Relaxed surfaces of TaNb6Al (Pm-3)

Miller indices refer to the conventional cell with roughly a = 5.2 Å. A slab's termination, or an adsorbate's site, needn't be the most stable one. Unless it was free, the lattice is the bulk crystal's, which may come from another functional.

A (100) slab (3 Al, 18 Nb and 3 Ta atoms), relaxed in r2SCAN with the first 8 atoms held:
24
Lattice="5.2311 0 0 0 5.2311 0 0 0 29.2739" pbc="T T F"
Nb 0 2.616 12.681
Ta 0 0 13.977
Nb 2.616 1.296 13.977
Nb 2.616 3.935 13.977
Nb 0 2.616 15.273
Nb 1.296 0 16.593
Nb 3.935 0 16.593
Al 2.616 2.616 16.593
Nb 0 2.616 7.572
Ta 0 0 8.536
Nb 2.616 1.338 8.883
Nb 2.616 3.893 8.883
Nb 0 2.616 10.036
Nb 1.296 0 11.326
Nb 3.935 0 11.326
Al 2.616 2.616 11.417
Nb 0 2.616 17.911
Ta 0 0 19.199
Nb 2.616 1.301 19.176
Nb 2.616 3.93 19.176
Nb 0 2.616 20.619
Nb 1.362 0 21.645
Nb 3.869 0 21.645
Al 2.616 2.616 21.718

A (100) slab (6 Al, 36 Nb and 6 Ta atoms), relaxed in r2SCAN with the first 18 atoms held:
48
Lattice="5.2311 0 0 0 10.4622 0 0 0 30.5934" pbc="T T F"
Nb 2.616 0 12.681
Nb 2.616 5.231 12.681
Ta 0 0 13.977
Nb 1.296 2.616 13.977
Nb 3.935 2.616 13.977
Ta 0 5.231 13.977
Nb 1.296 7.847 13.977
Nb 3.935 7.847 13.977
Nb 2.616 0 15.273
Nb 2.616 5.231 15.273
Nb 0 1.296 16.593
Al 2.616 2.616 16.593
Nb 0 3.935 16.593
Nb 0 6.527 16.593
Al 2.616 7.847 16.593
Nb 0 9.166 16.593
Nb 2.616 0 17.912
Nb 2.616 5.231 17.912
Nb 2.616 0 7.583
Ta 0 0 8.541
Ta 0 5.231 8.74
Nb 1.322 2.558 8.901
Nb 3.909 2.558 8.901
Nb 1.322 7.904 8.901
Nb 3.909 7.904 8.901
Nb 2.616 5.231 9.898
Nb 2.616 0 10.071
Nb 0 1.293 11.332
Nb 0 3.933 11.316
Nb 0 6.529 11.316
Nb 0 9.169 11.332
Al 2.616 2.633 11.419
Al 2.616 7.829 11.419
Ta 0 0 19.197
Nb 1.299 2.589 19.206
Nb 3.932 2.589 19.206
Ta 0 5.231 19.18
Nb 1.299 7.873 19.206
Nb 3.932 7.873 19.206
Nb 2.616 5.231 20.515
Nb 2.616 0 20.656
Nb 0 1.301 21.67
Nb 0 3.97 21.747
Nb 0 6.492 21.747
Nb 0 9.161 21.67
Al 2.616 2.654 21.78
Al 2.616 7.808 21.78
Nb 2.616 5.231 22.99

A (210) slab (10 Al, 60 Nb and 10 Ta atoms), relaxed in r2SCAN:
80
Lattice="10.4622 0 0 0 11.6971 0 0 0 26.5971" pbc="T T F"
Ta 0 0.147 7.614
Nb 0 4.836 8.228
Nb 5.231 4.767 8.251
Nb 2.411 0.401 8.617
Nb 8.051 0.401 8.617
Al 2.592 3.507 8.673
Al 7.87 3.507 8.673
Nb 2.612 6.382 8.654
Nb 7.85 6.382 8.654
Nb 1.33 9.433 8.814
Nb 3.851 9.384 8.797
Nb 6.612 9.384 8.797
Nb 9.133 9.433 8.814
Nb 0 2.408 9.274
Nb 5.231 2.473 9.288
Ta 0 7.048 9.688
Ta 5.231 7.046 9.695
Nb 5.231 0.013 10.191
Nb 0 0.012 10.461
Nb 2.595 1.742 10.919
Nb 7.867 1.742 10.919
Nb 1.291 4.698 10.938
Nb 3.919 4.712 10.942
Nb 6.543 4.712 10.942
Nb 9.171 4.698 10.938
Nb 2.622 7.621 10.953
Nb 7.84 7.621 10.953
Al 2.61 10.553 11.036
Al 7.852 10.553 11.036
Nb 5.231 9.372 11.512
Nb 0 9.319 11.598
Ta 5.231 2.349 12.063
Ta 0 2.359 12.172
Nb 0 7.021 12.726
Nb 5.231 6.997 12.704
Nb 3.941 0.004 13.264
Nb 6.521 0.004 13.264
Nb 2.609 2.955 13.269
Nb 7.853 2.955 13.269
Al 2.616 5.849 13.299
Al 7.847 5.849 13.299
Nb 2.622 8.742 13.328
Nb 7.84 8.742 13.328
Nb 1.29 11.693 13.333
Nb 9.173 11.693 13.333
Nb 0 4.7 13.893
Nb 5.231 4.676 13.871
Ta 5.231 9.338 14.425
Ta 0 9.349 14.534
Nb 5.231 2.379 14.999
Nb 0 2.325 15.085
Al 2.621 1.144 15.561
Al 7.842 1.144 15.561
Nb 2.609 4.076 15.645
Nb 7.853 4.076 15.645
Nb 1.312 6.986 15.655
Nb 3.94 6.999 15.659
Nb 6.522 6.999 15.659
Nb 9.151 6.986 15.655
Nb 2.636 9.955 15.678
Nb 7.826 9.955 15.678
Nb 5.231 11.685 16.137
Nb 0 11.684 16.406
Ta 5.231 4.649 16.909
Ta 0 4.651 16.902
Nb 0 9.224 17.309
Nb 5.231 9.289 17.323
Nb 1.381 2.313 17.801
Nb 3.902 2.264 17.783
Nb 6.561 2.264 17.783
Nb 9.082 2.313 17.801
Nb 2.619 5.316 17.943
Nb 7.843 5.316 17.943
Al 2.639 8.19 17.924
Al 7.823 8.19 17.924
Nb 2.82 11.296 17.98
Nb 7.643 11.296 17.98
Nb 0 6.93 18.346
Nb 5.231 6.861 18.369
Ta 5.231 11.551 18.983

A (110) slab (3 Al, 18 Nb and 3 Ta atoms), relaxed in r2SCAN with the first 8 atoms held:
24
Lattice="5.2311 0 0 0 7.3979 0 0 0 25.0804" pbc="T T F"
Nb 0 4.632 11.149
Nb 2.616 6.481 11.165
Ta 0 0 12.082
Al 2.616 3.699 12.082
Nb 2.616 0.916 12.998
Nb 0 2.766 13.015
Nb 1.296 5.548 13.931
Nb 3.935 5.548 13.931
Nb 0 1.294 7.696
Nb 2.616 2.729 7.674
Ta 0 3.851 8.375
Al 2.616 0.042 8.486
Nb 0 6.63 9.347
Nb 2.616 4.579 9.353
Nb 1.298 1.89 10.27
Nb 3.933 1.89 10.27
Nb 2.616 2.786 14.827
Nb 0 0.895 14.867
Al 2.616 7.328 15.706
Ta 0 3.763 15.869
Nb 2.616 4.631 16.722
Nb 0 6.41 16.666
Nb 1.379 1.855 17.351
Nb 3.853 1.855 17.351

A (201) slab (10 Al, 60 Nb and 10 Ta atoms), relaxed in r2SCAN:
80
Lattice="5.2311 0 0 0 23.3943 0 0 0 26.5971" pbc="T T F"
Al 2.616 1.205 7.729
Nb 2.616 8.148 8.18
Nb 2.616 19.867 8.188
Ta 0 9.35 8.545
Ta 0 21.132 8.549
Nb 0 0.749 8.691
Nb 0 6.693 8.691
Nb 0 12.394 8.664
Nb 0 18.41 8.696
Nb 1.316 3.478 8.813
Nb 3.915 3.478 8.813
Nb 1.274 15.227 8.819
Nb 3.957 15.227 8.819
Nb 2.616 10.384 9.28
Nb 2.616 22.174 9.255
Al 2.616 5.871 9.84
Al 2.616 17.597 9.824
Nb 2.616 12.86 10.14
Nb 2.616 1.119 10.474
Nb 0 11.077 10.817
Nb 0 5.315 10.931
Nb 0 17.029 10.905
Nb 1.299 19.89 10.94
Nb 3.932 19.89 10.94
Nb 0 22.768 10.915
Nb 1.309 8.173 10.954
Nb 3.922 8.173 10.954
Ta 0 14.018 10.982
Ta 0 2.336 11.058
Nb 2.616 15.229 11.513
Nb 2.616 3.521 11.592
Al 2.616 10.541 12.105
Al 2.616 22.183 12.17
Nb 2.616 5.871 12.716
Nb 2.616 17.585 12.7
Nb 0 9.915 13.241
Nb 1.308 1.141 13.342
Nb 3.923 1.141 13.342
Ta 0 7.018 13.299
Nb 1.308 12.896 13.255
Nb 3.923 12.896 13.255
Nb 0 15.822 13.305
Ta 0 18.715 13.299
Nb 0 21.608 13.292
Nb 0 4.122 13.356
Nb 2.616 8.166 13.881
Nb 2.616 19.845 13.897
Al 2.616 15.248 14.427
Al 2.616 3.495 14.492
Nb 2.616 10.515 15.005
Nb 2.616 22.202 15.084
Ta 0 11.701 15.539
Ta 0 0.019 15.615
Nb 1.309 5.864 15.643
Nb 3.922 5.864 15.643
Nb 0 8.722 15.666
Nb 0 14.663 15.682
Nb 1.299 17.541 15.657
Nb 3.932 17.541 15.657
Nb 0 20.402 15.692
Nb 0 2.96 15.781
Nb 2.616 12.917 16.123
Nb 2.616 1.177 16.457
Al 2.616 8.165 16.757
Al 2.616 19.834 16.773
Nb 2.616 3.653 17.317
Nb 2.616 15.257 17.342
Nb 1.316 10.558 17.784
Nb 3.915 10.558 17.784
Nb 1.274 22.204 17.778
Nb 3.957 22.204 17.778
Nb 0 1.642 17.933
Nb 0 7.344 17.906
Nb 0 13.288 17.906
Nb 0 19.021 17.901
Ta 0 16.299 18.048
Ta 0 4.687 18.052
Nb 2.616 5.889 18.417
Nb 2.616 17.564 18.409
Al 2.616 12.832 18.869

A (211) slab (5 Al, 30 Nb and 5 Ta atoms), relaxed in r2SCAN:
40
Lattice="7.3979 0 0 0 9.0606 0 0 0 24.5197" pbc="T T F"
Nb 1.079 2.366 7.733
Nb 6.268 6.782 7.702
Ta 3.711 5.932 7.979
Al 3.763 1.423 8.108
Nb 5.625 3.663 8.05
Nb 1.796 8.075 8.074
Nb 6.624 0.715 8.58
Nb 0.799 5.338 8.648
Nb 2.815 3.796 9.537
Nb 4.665 8.285 9.601
Nb 1.862 0.691 10.071
Ta 0.009 3.026 10.119
Nb 5.539 5.3 10.112
Al 7.383 7.531 10.214
Nb 2.756 6.789 10.616
Nb 4.655 2.285 10.68
Nb 6.471 0.735 11.684
Nb 0.935 5.274 11.746
Nb 1.895 2.266 12.211
Ta 3.699 0 12.26
Al 3.699 4.53 12.26
Nb 5.503 6.794 12.309
Nb 6.463 3.786 12.774
Nb 0.927 8.325 12.835
Nb 2.743 6.775 13.84
Nb 4.642 2.271 13.904
Al 0.015 1.53 14.305
Nb 1.858 3.76 14.408
Ta 7.389 6.035 14.401
Nb 5.536 8.37 14.449
Nb 2.733 0.775 14.919
Nb 4.583 5.265 14.983
Nb 6.599 3.722 15.872
Nb 0.774 8.346 15.939
Nb 5.602 0.985 16.446
Al 3.635 7.638 16.412
Ta 3.687 3.129 16.541
Nb 1.773 5.398 16.47
Nb 1.13 2.278 16.817
Nb 6.319 6.694 16.786

A (111) slab (8 Al, 48 Nb and 8 Ta atoms), relaxed in r2SCAN:
64
Lattice="7.3979 0 0 0 12.8136 0 0 0 26.9808" pbc="T T F"
Al 7.385 0.007 7.793
Nb 4.411 0.547 8.43
Nb 1.908 2.357 8.412
Nb 4.734 3.557 8.406
Nb 0.671 6.935 8.387
Nb 5.79 8.737 8.377
Nb 1.06 9.942 8.419
Ta 7.389 4.287 8.9
Ta 3.722 10.649 8.918
Nb 1.917 0.09 9.747
Nb 2.828 4.743 9.726
Nb 5.585 6.479 9.742
Nb 2.687 7.993 9.725
Nb 6.376 1.621 9.772
Nb 6.527 11.119 9.773
Al 3.687 2.165 10.608
Al 0.017 8.517 10.611
Nb 0.928 2.689 11.2
Nb 5.546 4.27 11.186
Nb 0.906 5.872 11.177
Nb 4.652 9.082 11.156
Nb 1.863 10.647 11.182
Nb 4.609 12.296 11.18
Ta 3.694 6.414 11.907
Ta 0.009 12.81 11.932
Nb 2.76 0.516 12.765
Nb 5.554 2.128 12.771
Nb 2.755 3.773 12.769
Nb 6.449 6.932 12.764
Nb 1.882 8.526 12.76
Nb 6.492 10.158 12.76
Al 7.379 4.278 13.502
Al 3.718 10.671 13.479
Nb 5.543 0.007 14.21
Nb 0.939 1.619 14.216
Nb 4.605 4.792 14.22
Nb 1.817 6.423 14.221
Nb 4.648 8.017 14.217
Nb 0.944 11.176 14.212
Ta 3.69 2.14 15.049
Ta 0.005 8.535 15.074
Nb 6.488 2.654 15.801
Nb 1.836 4.302 15.799
Nb 6.445 5.867 15.824
Nb 2.793 9.077 15.803
Nb 5.551 10.679 15.795
Nb 2.771 12.261 15.781
Al 3.682 6.432 16.37
Al 0.012 12.784 16.373
Nb 4.721 0.514 17.208
Nb 1.782 2.046 17.234
Nb 4.57 3.83 17.207
Nb 5.512 8.47 17.239
Nb 1.012 6.957 17.256
Nb 0.871 10.206 17.255
Ta 7.375 4.3 18.063
Ta 3.708 10.662 18.08
Nb 6.686 1.589 18.551
Nb 2.639 5.007 18.561
Nb 5.307 6.212 18.604
Nb 3.028 8.014 18.594
Nb 6.363 11.392 18.574
Nb 1.791 12.592 18.568
Al 3.711 2.129 19.187

A (312) slab (8 Al, 48 Nb and 8 Ta atoms), relaxed in r2SCAN:
64
Lattice="9.0606 0 0 -3.0202 11.3005 0 0 0 25.4043" pbc="T T F"
Nb 4.978 9.803 7.677
Nb 0.871 1.403 7.786
Ta 2.847 8.055 7.782
Nb 2.453 10.888 7.941
Nb 3.76 5.575 7.963
Al -1.534 8.007 8.046
Nb 0.702 6.13 8.195
Nb -0.749 3.345 8.314
Nb 5.127 2.624 8.854
Nb 6.789 5.326 8.954
Ta 3.076 0.788 9.1
Nb 2.249 3.7 9.135
Al 7.53 0.825 9.293
Nb 0.805 9.249 9.27
Nb -2.324 10.295 9.513
Nb 5.239 7.413 9.579
Nb 2.252 6.667 10.251
Nb 3.789 9.49 10.267
Nb 0.766 2.017 10.596
Ta -0.006 4.822 10.612
Al 4.477 4.828 10.621
Nb -0.681 7.653 10.666
Nb 5.246 0.208 10.93
Nb 6.728 3.004 10.951
Nb 3.755 2.221 11.613
Nb -0.747 10.677 11.623
Nb 8.277 0.382 12.013
Nb 6.763 6.036 11.981
Al 1.537 8.897 12.043
Ta 6.074 8.877 11.988
Nb 2.241 4.237 12.342
Nb 3.794 7.073 12.363
Nb -0.773 3.42 13.041
Nb 0.779 6.256 13.062
Al 1.483 1.596 13.361
Ta 6.007 1.616 13.417
Nb 5.318 4.457 13.423
Nb 3.803 10.112 13.391
Nb -0.735 8.272 13.791
Nb 0.747 11.117 13.782
Nb 5.353 7.489 14.453
Nb -2.226 10.285 14.475
Nb 3.701 2.84 14.738
Al -1.457 5.666 14.783
Ta 3.026 5.671 14.792
Nb 2.254 8.477 14.809
Nb 8.292 1.003 15.137
Nb 0.768 3.826 15.154
Nb 6.842 3.08 15.826
Nb 5.344 0.198 15.891
Nb 2.215 1.245 16.134
Al 4.551 9.669 16.111
Nb 0.771 6.793 16.269
Ta -0.056 9.705 16.305
Nb 5.292 5.167 16.451
Nb 6.954 7.869 16.551
Nb 3.77 7.148 17.09
Nb 2.318 4.363 17.209
Al 4.554 2.487 17.358
Nb -0.739 4.918 17.441
Nb -2.453 10.906 17.464
Ta 0.173 2.438 17.623
Nb 2.149 9.09 17.618
Nb 7.103 0.69 17.727

A (321) slab (8 Al, 48 Nb and 8 Ta atoms), relaxed in r2SCAN:
64
Lattice="9.0606 0 0 3.0202 11.3005 0 0 0 25.3793" pbc="T T F"
Nb 3.56 1.353 7.658
Nb 8.412 9.921 7.807
Al 1.417 3.18 7.905
Ta 5.952 3.278 7.946
Nb 0.884 0.395 7.952
Nb 2.413 5.828 7.987
Nb 8.138 5.034 8.207
Nb 6.841 7.828 8.235
Nb 3.622 8.576 8.823
Nb 5.364 5.959 8.996
Nb 9.789 7.578 9.105
Ta 5.968 10.374 9.127
Nb 8.35 1.985 9.258
Al 10.644 10.506 9.299
Nb 5.257 0.994 9.53
Nb 3.782 3.819 9.516
Nb 9.783 4.651 10.202
Nb 2.255 1.775 10.259
Nb 8.327 9.299 10.538
Nb 6.812 3.658 10.553
Ta 3.022 6.469 10.565
Al 7.584 6.475 10.648
Nb 5.316 8.27 10.899
Nb 3.796 11.083 10.945
Nb 6.783 0.64 11.648
Nb 11.332 9.056 11.633
Al 4.523 2.439 11.985
Ta 9.073 2.421 12.01
Nb 5.283 5.264 12.015
Nb 6.802 10.929 11.976
Nb 2.264 4.224 12.31
Nb 9.817 7.076 12.321
Nb 8.304 5.032 13.059
Nb 6.797 7.883 13.069
Nb 2.258 1.178 13.403
Nb 3.777 6.844 13.364
Al 4.538 9.669 13.394
Ta 9.048 9.686 13.37
Nb 8.318 0.167 13.731
Nb 6.789 3.052 13.746
Nb 5.264 1.025 14.434
Nb 3.745 3.838 14.48
Al 10.537 5.633 14.732
Nb 9.794 2.809 14.842
Ta 6.038 5.639 14.815
Nb 11.309 8.45 14.826
Nb 6.806 10.333 15.12
Nb 8.338 7.456 15.177
Nb 3.804 11.114 15.85
Nb 5.279 8.289 15.864
Al 7.477 1.602 16.08
Nb 9.771 10.122 16.122
Ta 3.092 1.734 16.253
Nb 8.332 4.53 16.275
Nb 3.697 6.148 16.383
Nb 5.438 3.532 16.557
Nb 2.22 4.279 17.144
Nb 9.983 7.073 17.173
Nb 5.156 0.412 17.427
Nb 6.648 6.28 17.393
Ta 3.109 8.829 17.434
Al 7.644 8.928 17.475
Nb 0.648 2.187 17.572
Nb 5.501 10.755 17.721

A (221) slab (12 Al, 72 Nb and 12 Ta atoms), relaxed in r2SCAN:
96
Lattice="11.6971 0 0 -4.6789 14.0366 0 0 0 25.3778" pbc="T T F"
Al 3.539 12.926 7.635
Nb 10.432 0.967 7.741
Nb 1.141 11.417 7.705
Nb -1.256 13.045 8.148
Nb 1.026 6.335 8.226
Ta 9.463 3.315 8.36
Nb 0.699 3.029 8.491
Nb 6.735 3.017 8.467
Nb -1.429 10.049 8.476
Nb 4.234 10.096 8.455
Ta 7.008 10.183 8.485
Nb 5.735 0.031 8.857
Nb 3.476 7.063 8.865
Nb 3.631 2.228 9.199
Nb 8.105 5.741 9.196
Nb 1.209 9.141 9.173
Nb 5.83 12.794 9.2
Al 1.154 0.405 9.262
Al -1.219 7.39 9.384
Nb 8.155 0.84 9.665
Nb 5.707 7.835 9.76
Ta 2.407 4.655 9.914
Nb 5.402 4.636 9.992
Nb -2.959 11.644 10.029
Nb -0.573 4.69 10.108
Nb 2.933 11.653 10.056
Ta 0.013 11.697 10.168
Nb 10.554 1.571 10.536
Nb 8.133 8.625 10.506
Nb 3.487 0.239 10.913
Nb 8.193 3.718 10.912
Nb 5.782 10.732 10.938
Al 5.877 1.966 10.983
Nb 1.174 7.189 10.969
Al 3.467 8.972 11.028
Nb 1.205 2.373 11.355
Nb -1.177 9.363 11.393
Nb 4.09 6.233 11.733
Ta 7.003 6.25 11.752
Ta 4.662 13.25 11.824
Nb -4.135 13.263 11.815
Nb 1.763 13.29 11.802
Nb -1.762 6.187 11.873
Nb 3.547 3.114 12.156
Nb 1.153 10.114 12.277
Nb 8.233 1.749 12.698
Al -1.144 3.488 12.715
Nb 1.165 5.242 12.654
Nb 5.853 8.795 12.724
Al 8.162 10.548 12.663
Nb -1.215 12.288 12.68
Nb 5.866 3.923 13.101
Nb 3.471 10.923 13.222
Nb 8.78 7.85 13.505
Nb 5.255 0.747 13.576
Ta 2.356 0.787 13.554
Nb 11.153 0.773 13.563
Ta 0.016 7.786 13.626
Nb 2.928 7.804 13.645
Nb 8.195 4.674 13.985
Nb 5.813 11.664 14.023
Nb 1.236 3.305 14.439
Al 3.551 5.065 14.35
Nb 5.845 6.847 14.408
Al 1.141 12.07 14.395
Nb -1.175 10.318 14.466
Nb 3.531 13.798 14.464
Nb -3.536 12.466 14.841
Nb -1.115 5.412 14.872
Ta 7.005 2.34 15.21
Nb 4.085 2.384 15.321
Nb 9.977 2.393 15.349
Nb 7.592 9.347 15.27
Nb 1.616 9.401 15.386
Ta 4.612 9.381 15.464
Nb 1.311 6.202 15.618
Nb -1.136 13.197 15.713
Al 8.237 6.646 15.993
Al 5.864 13.631 16.116
Nb 1.189 1.242 16.178
Nb 5.81 4.896 16.205
Nb -1.087 8.296 16.182
Nb 3.387 11.809 16.179
Nb 3.543 6.973 16.513
Nb 1.283 14.006 16.52
Ta 0.01 3.854 16.893
Nb 2.784 3.94 16.923
Nb 8.447 3.988 16.901
Nb 0.284 11.019 16.911
Nb 6.319 11.008 16.887
Ta -2.445 10.721 17.017
Nb 8.275 0.992 17.229
Nb 5.992 7.701 17.152
Nb -3.414 13.069 17.636
Al 3.48 1.11 17.743
Nb 5.877 2.62 17.673
